Relaxed crystal structures

Cu2MgI4 (P-3m1), relaxed in r2SCAN+rVV10:
{"group": "P-3m1", "cell": {"a": 4.121, "c": 14.092}, "sites": [["Mg", "1a", 0, 0, 0], ["Cu", "2d", "1/3", "2/3", 0.4519], ["I", "2d", "1/3", "2/3", 0.1193], ["I", "2d", "1/3", "2/3", 0.6346]]}

Cs2Cu2MgI6 (P21/m), relaxed in r2SCAN+rVV10:
{"group": "P2_1/m", "cell": {"a": 8.157, "b": 6.726, "c": 14.862, "beta": 95.88}, "sites": [["Mg", "2d", 0.5, 0, 0.5], ["Cu", "4f", 0.1014, -0.0136, 0.9418], ["Cs", "2e", 0.5439, 0.25, 0.8147], ["Cs", "2e", 0.9651, 0.25, 0.3342], ["I", "2e", 0.1628, 0.25, 0.0773], ["I", "2e", 0.0476, 0.25, 0.8109], ["I", "2e", 0.6516, 0.25, 0.0736], ["I", "2e", 0.763, 0.25, 0.5761], ["I", "2e", 0.4668, 0.25, 0.3355], ["I", "2e", 0.2639, 0.25, 0.5769]]}

Cs2MgTe2 (Ibam), relaxed in r2SCAN:
{"group": "Ibam", "cell": {"a": 8.081, "b": 15.44, "c": 7.31}, "sites": [["Mg", "4a", 0, 0, 0.25], ["Cs", "8j", 0.1678, 0.354, 0], ["Te", "8j", 0.1851, 0.1008, 0]]}

Cs4PbMg3I12 (R-3m), relaxed in r2SCAN:
{"group": "R-3m", "cell": {"a": 8.474, "c": 42.632}, "sites": [["Pb", "3a", 0, 0, 0], ["Mg", "3b", 0, 0, 0.5], ["Mg", "6c", 0, 0, 0.4185], ["Cs", "6c", 0, 0, 0.1234], ["Cs", "6c", 0, 0, 0.2932], ["I", "18h", 0.173, 0.827, 0.0443], ["I", "18h", 0.4936, 0.5064, 0.1254]]}

Cs4Mg3GeI12 (R-3m), relaxed in r2SCAN+rVV10:
{"group": "R-3m", "cell": {"a": 8.227, "c": 41.261}, "sites": [["Cs", "6c", 0, 0, 0.2067], ["Cs", "6c", 0, 0, 0.377], ["Mg", "3a", 0, 0, 0], ["Mg", "6c", 0, 0, 0.0832], ["Ge", "3b", 0, 0, 0.5], ["I", "18h", 0.1652, 0.8348, 0.1249], ["I", "18h", 0.1646, 0.8354, 0.958]]}

TlMgI3 (Pnma), relaxed in r2SCAN:
{"group": "Pnma", "cell": {"a": 10.293, "b": 4.331, "c": 16.353}, "sites": [["Mg", "4c", 0.1633, 0.25, 0.0538], ["Tl", "4c", 0.463, 0.25, 0.8245], ["I", "4c", 0.2769, 0.25, 0.2122], ["I", "4c", 0.17, 0.25, 0.4925], ["I", "4c", 0.0205, 0.25, 0.8964]]}

Cs2Cu2MgI3Br3 (P21/m), relaxed in r2SCAN+rVV10:
{"group": "P2_1/m", "cell": {"a": 8.076, "b": 6.392, "c": 14.305, "beta": 96.62}, "sites": [["Mg", "2d", 0.5, 0, 0.5], ["Cu", "4f", 0.1023, -0.0293, 0.9396], ["Cs", "2e", 0.5506, 0.25, 0.804], ["Cs", "2e", 0.9647, 0.25, 0.351], ["I", "2e", 0.1722, 0.25, 0.0808], ["I", "2e", 1.0532, 0.25, 0.8013], ["I", "2e", 0.6364, 0.25, 0.078], ["Br", "2e", 0.7436, 0.25, 0.5722], ["Br", "2e", 0.4683, 0.25, 0.3482], ["Br", "2e", 0.2829, 0.25, 0.5716]]}
